Relaxed point defects in RbIr2Sb2 (I4/mmm)

Each is one defect in a periodic cell, named by the atoms that it adds and removes. Nearby atoms may have rearranged, and its site needn't be the most stable one. Unless it was free, the lattice is the bulk crystal's, which may come from another functional.

One interstitial H atom (HIr16Rb8Sb16), relaxed in r2SCAN+rVV10 with the lattice free:
41
Lattice="0.0087 0.0087 -14.9936 -8.3184 -0.0184 14.9985 0.001 8.301 14.9888" pbc="T T T"
Rb -2.031 2.084 -7.526
Ir -4.134 2.072 -3.773
Sb -2.055 2.079 -2.223
Rb -4.129 0.004 -0.035
Sb -6.232 2.05 2.146
Sb -2.054 2.106 2.138
Sb -2.055 6.227 2.131
Ir -2.062 0.013 3.664
Ir -4.138 2.059 3.669
Ir -2.071 4.172 3.818
Ir -4.11 6.21 3.818
H -2.619 5.662 4.581
Sb -4.115 0.036 5.285
Sb -4.252 4.03 5.322
Rb -6.255 2.027 7.524
Rb -2.073 6.208 7.468
Sb -8.296 4.14 9.671
Sb -4.145 4.137 9.663
Sb -4.131 8.296 9.666
Ir -8.301 2.058 11.217
Ir -6.218 4.139 11.22
Ir -2.066 4.141 11.212
Ir -8.293 6.212 11.227
Ir -4.14 6.216 11.212
Ir -6.214 8.29 11.212
Ir -2.06 8.298 11.222
Sb -6.223 2.058 12.765
Sb -6.211 6.218 12.77
Sb -2.065 6.217 12.766
Rb -8.287 4.143 14.958
Rb -4.15 4.132 14.955
Sb -6.184 6.219 17.131
Ir -8.316 2.078 18.711
Ir -6.231 4.135 18.663
Ir -8.277 6.211 18.658
Ir -6.194 8.275 18.706
Sb -8.299 8.283 20.229
Sb -8.254 4.157 20.279
Rb -6.214 6.233 22.462
Sb -8.308 8.273 24.665
Rb -8.302 8.279 29.951

One interstitial F atom (FIr26Rb13Sb26), relaxed in r2SCAN+rVV10 with the lattice free:
66
Lattice="-10.3737 -2.0748 7.6566 -2.0747 10.3737 -7.6566 -16.598 -24.8969 15.313" pbc="T T T"
Sb -4.193 8.236 -5.563
Ir -4.131 6.228 -3.915
Ir -6.196 8.289 -3.903
Sb -6.241 2.057 -2.309
Sb -6.161 6.24 -2.309
Rb -8.398 -0.122 -0.024
Rb -4.232 -0.018 -0.024
Rb -8.243 4.067 -0.024
Sb -6.28 -2.077 2.327
Sb -10.349 1.994 2.327
Sb -10.351 -2.076 2.603
Ir -12.43 -6.22 3.866
Ir -8.267 -6.221 3.855
Ir -14.495 -4.16 3.855
Ir -6.206 -4.155 3.866
Ir -14.495 0.003 3.866
Ir -12.434 2.068 3.855
Ir -10.351 -4.188 4.056
Ir -12.462 -2.075 4.056
Ir -8.239 -2.077 4.057
Ir -10.35 0.035 4.057
Sb -8.275 -8.38 5.282
Sb -16.591 -8.26 5.348
Sb -12.409 -8.34 5.348
Sb -16.654 -4.152 5.282
Sb -12.492 -4.213 5.515
Sb -8.214 -4.218 5.515
Sb -12.487 0.066 5.515
Rb -10.23 -10.497 7.632
Rb -18.666 -10.269 7.632
Rb -14.419 -10.342 7.632
Rb -14.581 -6.258 7.632
Rb -10.334 -6.331 7.632
Rb -18.77 -6.104 7.632
Rb -10.351 -2.076 7.633
Sb -16.513 -16.666 9.75
Sb -20.786 -12.383 9.75
Sb -16.508 -12.388 9.75
Sb -16.592 -8.26 9.917
Sb -12.409 -8.34 9.917
Sb -12.346 -12.449 9.983
Sb -20.725 -8.221 9.983
Ir -18.65 -16.636 11.208
Ir -20.761 -14.524 11.208
Ir -16.538 -14.525 11.208
Ir -18.649 -12.413 11.208
Ir -16.566 -18.669 11.41
Ir -14.505 -16.604 11.398
Ir -22.794 -12.445 11.398
Ir -14.505 -12.441 11.41
Ir -20.733 -10.38 11.41
Ir -16.57 -10.38 11.399
Ir -14.5 -8.3 11.461
Sb -18.65 -14.525 12.662
Sb -18.651 -18.595 12.938
Sb -22.72 -14.523 12.938
Rb -20.757 -20.667 15.289
Rb -24.768 -16.583 15.289
Rb -20.602 -16.479 15.289
F -18.65 -14.525 15.289
Sb -22.839 -22.84 17.573
Sb -22.759 -18.657 17.574
Ir -22.799 -20.749 19.117
Ir -22.804 -24.889 19.168
Ir -24.869 -22.829 19.179
Sb -24.807 -24.837 20.828

One interstitial He atom (HeIr26Rb13Sb26), relaxed in r2SCAN+rVV10 with the lattice free:
66
Lattice="-10.4113 -2.0856 7.4908 -2.0823 10.4282 -7.4908 -16.6579 -25.0275 14.9816" pbc="T T T"
Sb -4.174 8.342 -5.272
Ir -6.257 4.172 -3.716
Ir -4.168 6.256 -3.732
Ir -6.252 8.342 -3.726
Sb -6.247 2.086 -2.174
Sb -6.244 6.26 -2.18
Rb -8.328 -0.008 0.017
Rb -4.164 -0.004 0.016
Rb -8.33 4.175 0.016
Sb -10.412 -2.085 2.229
Sb -6.25 -2.089 2.214
Sb -10.399 2.068 2.221
Ir -12.495 2.088 3.749
Ir -12.497 -6.258 3.766
Ir -8.328 -6.261 3.773
Ir -14.581 -4.172 3.759
Ir -10.411 -4.171 3.771
Ir -6.242 -4.17 3.759
Ir -12.495 -2.081 3.773
Ir -8.326 -2.084 3.766
Ir -14.582 -0.006 3.765
Ir -10.41 -0.002 3.776
Sb -12.514 -8.355 5.297
Sb -8.317 -8.36 5.304
Sb -16.663 -8.34 5.305
Sb -16.661 -4.175 5.311
Sb -12.503 -4.172 5.306
Sb -8.32 -4.171 5.306
Sb -12.506 0.018 5.304
Rb -18.738 -14.318 7.507
Rb -10.412 -10.456 7.507
Rb -18.74 -10.4 7.507
Rb -14.576 -10.428 7.508
Rb -10.414 -6.539 7.507
Rb -18.747 -6.255 7.507
Rb -14.579 -6.257 7.507
He -10.411 -4.171 7.508
Sb -16.649 -16.685 9.709
Sb -20.834 -12.496 9.711
Sb -16.638 -12.502 9.718
Sb -12.488 -12.517 9.71
Sb -12.514 -8.354 9.718
Sb -20.822 -8.343 9.72
Sb -16.663 -8.339 9.71
Ir -16.657 -18.775 11.243
Ir -12.503 -18.771 11.24
Ir -18.74 -16.685 11.243
Ir -20.823 -14.595 11.243
Ir -16.655 -14.598 11.249
Ir -22.911 -12.52 11.249
Ir -18.739 -12.516 11.239
Ir -14.571 -16.684 11.256
Ir -14.566 -12.514 11.265
Ir -20.824 -10.426 11.267
Ir -16.651 -10.422 11.256
Sb -18.74 -18.771 12.786
Sb -22.9 -14.602 12.795
Sb -18.741 -14.599 12.786
Rb -20.824 -20.848 14.999
Rb -24.984 -16.684 14.998
Rb -20.816 -16.686 14.997
Sb -22.905 -22.942 17.188
Sb -22.902 -18.767 17.195
Ir -22.895 -25.028 18.731
Ir -24.98 -22.936 18.74
Sb -24.967 -25.015 20.278

One interstitial N atom (Ir26NRb13Sb26), relaxed in r2SCAN+rVV10 with the lattice free:
66
Lattice="-10.412 -2.0824 7.4465 -2.0824 10.412 -7.4465 -16.6591 -24.9887 14.8929" pbc="T T T"
Sb -4.153 8.344 -5.244
Ir -4.17 6.247 -3.725
Ir -6.245 8.322 -3.719
Sb -6.235 2.088 -2.181
Sb -6.254 6.239 -2.181
Rb -8.311 0.014 -0.007
Rb -4.143 -0.003 -0.007
Rb -8.342 4.169 -0.007
Sb -10.409 -2.083 2.065
Sb -6.238 -2.085 2.175
Sb -10.408 2.088 2.175
Ir -12.5 -6.248 3.711
Ir -8.321 -6.249 3.705
Ir -14.575 -4.172 3.705
Ir -6.245 -4.174 3.711
Ir -10.412 -4.137 3.655
Ir -12.463 -2.081 3.655
Ir -8.356 -2.085 3.655
Ir -14.574 0.007 3.711
Ir -10.407 -0.03 3.655
Ir -12.498 2.082 3.705
Sb -12.482 -4.15 5.229
Sb -8.342 -4.156 5.229
Sb -12.476 -0.011 5.229
Sb -16.65 -8.34 5.265
Sb -12.499 -8.321 5.265
Sb -8.326 -8.324 5.257
Sb -16.65 -4.167 5.257
Rb -18.741 -10.432 7.439
Rb -14.58 -10.428 7.439
Rb -10.425 -10.397 7.439
Rb -18.724 -6.264 7.439
Rb -14.569 -6.234 7.439
Rb -10.407 -6.229 7.439
Rb -10.409 -2.083 7.439
Sb -16.672 -16.65 9.649
Sb -20.806 -12.505 9.649
Sb -16.666 -12.511 9.649
Sb -12.498 -12.494 9.622
Sb -20.823 -8.337 9.622
Sb -16.65 -8.34 9.613
Sb -12.499 -8.321 9.613
Ir -16.651 -18.743 11.174
Ir -14.575 -16.668 11.168
Ir -18.741 -16.631 11.224
Ir -20.793 -14.576 11.224
Ir -16.685 -14.58 11.224
Ir -22.903 -12.487 11.168
Ir -18.737 -12.524 11.224
Ir -14.573 -12.489 11.174
Ir -20.827 -10.412 11.174
Ir -16.648 -10.413 11.168
Ir -14.574 -8.331 11.162
Sb -18.741 -18.749 12.703
Sb -22.91 -14.576 12.703
Sb -18.739 -14.578 12.813
Rb -20.807 -20.83 14.886
Rb -25.005 -16.658 14.886
Rb -20.837 -16.676 14.886
N -18.739 -14.578 14.886
Sb -22.895 -22.9 17.06
Sb -22.913 -18.75 17.06
Ir -22.903 -24.984 18.597
Ir -24.978 -22.908 18.604
Ir -22.904 -20.825 18.609
Sb -24.996 -25.005 20.122

One interstitial S atom (Ir26Rb13SSb26), relaxed in r2SCAN+rVV10 with the lattice free:
66
Lattice="-10.4038 -2.0808 7.6337 -2.0807 10.4039 -7.6336 -16.6461 -24.9692 15.2672" pbc="T T T"
Sb -4.158 8.323 -5.056
Ir -6.246 4.17 -3.781
Ir -4.162 6.208 -3.622
Ir -6.273 8.327 -3.622
Sb -6.232 2.067 -2.284
Sb -6.302 6.192 -2.149
Rb -8.26 0.028 -0.003
Rb -4.263 0.103 -0.003
Rb -8.379 4.134 -0.003
Sb -10.337 -2.031 2.143
Sb -6.171 -2.082 2.318
Sb -10.407 2.095 2.277
Ir -12.485 -6.277 3.615
Ir -14.596 -4.157 3.615
Ir -10.366 -4.166 3.615
Ir -12.477 -2.046 3.615
Ir -8.328 -6.249 3.775
Ir -8.316 -2.074 3.775
Ir -14.569 0.004 3.775
Ir -10.393 -0.009 3.775
Ir -6.242 -4.168 3.852
Ir -12.474 2.077 3.852
Sb -12.481 -4.161 5.05
Sb -16.628 -8.316 5.349
Sb -12.479 -8.256 5.309
Sb -8.326 -8.309 5.349
Sb -16.575 -4.163 5.309
Sb -8.387 -4.16 5.309
Sb -12.483 -0.067 5.309
Rb -18.621 -14.461 7.63
Rb -18.695 -10.463 7.63
Rb -14.59 -10.344 7.63
Rb -10.416 -10.343 7.63
Rb -14.664 -6.347 7.63
Rb -10.295 -6.345 7.63
Rb -18.663 -6.226 7.63
S -12.481 -4.161 7.631
Sb -12.531 -12.422 9.776
Sb -20.754 -8.386 9.776
Sb -16.657 -12.491 9.911
Sb -16.628 -8.316 9.911
Sb -16.71 -16.644 9.951
Sb -20.806 -12.552 9.951
Sb -12.479 -8.256 9.951
Ir -14.566 -16.653 11.408
Ir -14.553 -12.478 11.408
Ir -20.797 -10.408 11.408
Ir -16.643 -10.404 11.447
Ir -16.651 -18.734 11.486
Ir -16.639 -14.558 11.486
Ir -22.892 -12.481 11.486
Ir -18.716 -12.493 11.486
Ir -18.688 -16.65 11.646
Ir -20.8 -14.531 11.646
Sb -18.673 -18.79 13.118
Sb -22.935 -14.502 13.118
Sb -18.66 -14.515 13.118
Rb -20.788 -20.868 15.264
Rb -25.026 -16.662 15.264
Rb -20.804 -16.646 15.263
Sb -22.948 -18.777 17.41
Sb -22.878 -22.903 17.545
Ir -22.892 -20.799 19.042
Ir -22.876 -24.962 19.119
Ir -24.966 -22.888 19.081
Sb -24.98 -24.976 20.617

One interstitial O atom (Ir26ORb13Sb26), relaxed in r2SCAN+rVV10 with the lattice free:
66
Lattice="-10.3909 -2.0782 7.5674 -2.0782 10.3909 -7.5674 -16.6254 -24.9382 15.1347" pbc="T T T"
Sb -4.18 8.279 -5.411
Ir -6.219 4.155 -3.779
Ir -4.147 6.228 -3.825
Ir -6.227 8.299 -3.819
Sb -6.247 2.065 -2.236
Sb -6.192 6.246 -2.236
Rb -8.391 -0.096 -0.006
Rb -4.2 -0.01 0.016
Rb -8.282 4.11 -0.005
Rb -12.454 8.312 -0.006
Sb -6.272 -2.088 2.27
Sb -10.367 2.025 2.27
Sb -10.376 -2.079 2.408
Ir -14.532 -8.314 3.789
Ir -12.457 -6.234 3.824
Ir -8.295 -6.226 3.797
Ir -14.523 -4.16 3.797
Ir -6.221 -4.161 3.824
Ir -14.53 0.002 3.824
Ir -12.457 2.068 3.797
Ir -10.378 -4.17 3.921
Ir -12.466 -2.077 3.921
Ir -8.285 -2.082 3.921
Ir -10.373 0.011 3.921
Sb -8.3 -8.351 5.281
Sb -16.623 -8.286 5.331
Sb -12.442 -8.341 5.331
Sb -16.647 -4.155 5.281
Sb -12.492 -4.187 5.418
Sb -8.268 -4.196 5.418
Sb -12.483 0.037 5.418
Rb -10.281 -10.485 7.561
Rb -14.487 -10.376 7.563
Rb -18.697 -10.333 7.584
Rb -14.577 -6.251 7.563
Rb -10.367 -6.294 7.584
Rb -18.783 -6.142 7.561
Sb -16.578 -16.665 9.723
Sb -20.799 -12.431 9.723
Sb -16.572 -12.438 9.723
Sb -12.401 -12.461 9.838
Sb -20.776 -8.261 9.838
Sb -16.614 -8.284 9.804
Sb -12.45 -8.344 9.804
Ir -18.69 -16.639 11.243
Ir -16.598 -14.55 11.243
Ir -20.779 -14.546 11.243
Ir -18.686 -12.458 11.243
Ir -16.598 -18.712 11.315
Ir -14.527 -16.632 11.309
Ir -22.85 -12.465 11.309
Ir -14.525 -12.458 11.315
Ir -20.779 -10.385 11.315
Ir -16.605 -10.387 11.309
Sb -18.688 -14.548 12.706
Sb -18.686 -18.668 12.848
Sb -22.808 -14.551 12.848
O -18.689 -14.548 14.654
Rb -20.783 -20.738 15.13
Rb -20.673 -16.532 15.129
Rb -24.864 -16.618 15.151
Sb -22.875 -22.865 17.371
Sb -22.815 -18.701 17.371
Ir -22.854 -24.937 18.931
Ir -24.92 -22.863 18.959
Sb -24.885 -24.91 20.552

One interstitial C atom (CIr26Rb13Sb26), relaxed in r2SCAN+rVV10 with the lattice free:
66
Lattice="-10.3251 -2.0428 -7.5495 2.1022 -10.3213 -7.5713 -16.5229 -24.8046 -15.0149" pbc="T T T"
Sb -22.551 -34.988 -28.098
Ir -20.602 -35.097 -26.409
Ir -22.65 -33.025 -26.418
Sb -20.601 -33.045 -24.818
Sb -20.585 -28.85 -24.847
Rb -18.561 -30.962 -22.623
Rb -22.671 -26.849 -22.602
Rb -18.771 -27.084 -22.296
Sb -16.467 -28.924 -20.353
Sb -20.62 -24.781 -20.355
Sb -16.491 -24.781 -20.363
Ir -14.388 -28.925 -18.806
Ir -16.489 -26.851 -18.798
Ir -12.336 -26.818 -18.841
Ir -18.557 -24.781 -18.793
Ir -14.405 -24.773 -18.836
Ir -20.636 -22.693 -18.821
Ir -16.49 -22.695 -18.825
Ir -12.317 -22.684 -18.834
Ir -22.689 -20.627 -18.789
Ir -18.559 -20.597 -18.814
Ir -14.415 -20.62 -18.835
Ir -12.348 -18.58 -18.81
Sb -14.402 -26.844 -17.267
Sb -18.564 -22.684 -17.273
Sb -14.402 -22.697 -17.292
Sb -10.179 -22.702 -17.303
Sb -10.21 -18.572 -17.337
Sb -18.571 -18.468 -17.27
Sb -14.445 -18.535 -17.287
Rb -16.53 -20.622 -15.065
Rb -12.295 -20.606 -15.14
Rb -12.345 -16.473 -15.106
Rb -8.208 -16.506 -15.141
Rb -16.503 -24.787 -15.036
Rb -8.293 -20.544 -14.964
Rb -16.415 -16.566 -14.96
Sb -6.146 -14.529 -12.974
Sb -10.381 -10.295 -12.993
Sb -14.418 -18.571 -12.819
Sb -10.31 -18.564 -12.815
Sb -6.166 -18.574 -12.833
Sb -14.441 -14.419 -12.834
Sb -10.264 -14.407 -12.843
Ir -6.174 -12.318 -11.576
Ir -8.168 -10.317 -11.596
Ir -10.273 -8.265 -11.393
Ir -10.286 -16.476 -11.281
Ir -6.19 -16.492 -11.29
Ir -12.348 -14.417 -11.301
Ir -4.138 -14.436 -11.337
Ir -8.163 -14.295 -11.29
Ir -10.155 -12.3 -11.301
Ir -12.352 -10.325 -11.309
C -8.053 -12.192 -10.932
Sb -8.202 -8.305 -9.87
Sb -4.171 -12.347 -9.841
Sb -8.656 -12.773 -8.962
Rb -6.23 -10.349 -7.567
Rb -2.051 -10.342 -7.589
Rb -6.158 -6.207 -7.615
Sb -4.129 -8.264 -5.29
Sb -4.152 -4.181 -5.264
Ir -2.026 -4.141 -3.772
Ir -4.138 -2.055 -3.76
Sb -2.049 -2.057 -2.232

One interstitial B atom (BIr26Rb13Sb26), relaxed in r2SCAN+rVV10 with the lattice free:
66
Lattice="-10.3747 -2.075 7.5494 -2.0749 10.3747 -7.5493 -16.5995 -24.8994 15.0986" pbc="T T T"
Sb -4.214 8.244 -5.408
Ir -4.143 6.239 -3.761
Ir -6.217 8.325 -3.764
Ir -6.225 4.154 -3.748
Sb -6.228 2.061 -2.212
Sb -6.223 6.247 -2.212
Rb -8.277 0.031 0.045
Rb -4.15 0.001 0
Rb -8.284 4.133 -0.03
Sb -10.375 -2.071 2.215
Sb -6.217 -2.053 2.235
Sb -10.394 2.088 2.235
Ir -14.525 -8.296 3.801
Ir -12.44 -6.226 3.783
Ir -8.292 -6.228 3.812
Ir -14.533 -4.154 3.812
Ir -10.371 -4.146 3.767
Ir -6.22 -4.136 3.783
Ir -12.45 -2.075 3.767
Ir -8.301 -2.066 3.767
Ir -14.531 -0.006 3.783
Ir -10.38 0.004 3.767
Ir -12.459 2.086 3.812
Sb -16.618 -8.293 5.338
Sb -12.433 -8.298 5.338
Sb -12.44 -4.146 5.329
Sb -8.3 -4.136 5.329
Sb -12.451 -0.006 5.329
Sb -8.295 -8.322 5.35
Sb -16.627 -4.151 5.35
Rb -18.678 -10.371 7.549
Rb -14.505 -10.354 7.52
Rb -14.546 -6.237 7.52
Rb -10.372 -6.22 7.549
Rb -10.375 -2.071 7.485
Rb -10.403 -10.347 7.594
Rb -18.648 -6.244 7.594
Sb -16.54 -16.659 9.691
Sb -20.81 -12.382 9.691
Sb -16.536 -12.385 9.691
Sb -12.459 -12.464 9.785
Sb -20.732 -8.304 9.785
Sb -16.598 -8.298 9.793
Sb -12.452 -8.293 9.793
B -18.675 -14.52 10.753
Ir -18.678 -16.555 11.219
Ir -20.709 -14.517 11.219
Ir -16.641 -14.524 11.219
Ir -18.672 -12.486 11.219
Ir -16.621 -18.662 11.335
Ir -14.535 -16.587 11.338
Ir -22.815 -12.453 11.338
Ir -14.533 -12.467 11.335
Ir -20.729 -10.379 11.335
Ir -16.608 -10.38 11.338
Sb -18.68 -18.643 12.9
Sb -22.798 -14.515 12.9
Sb -18.675 -14.52 13.123
Rb -20.766 -20.725 15.069
Rb -24.9 -16.592 15.099
Rb -20.774 -16.623 15.143
Sb -22.823 -22.818 17.343
Sb -22.827 -18.672 17.343
Ir -22.818 -24.887 18.911
Ir -24.91 -22.815 18.882
Sb -24.91 -24.895 20.428
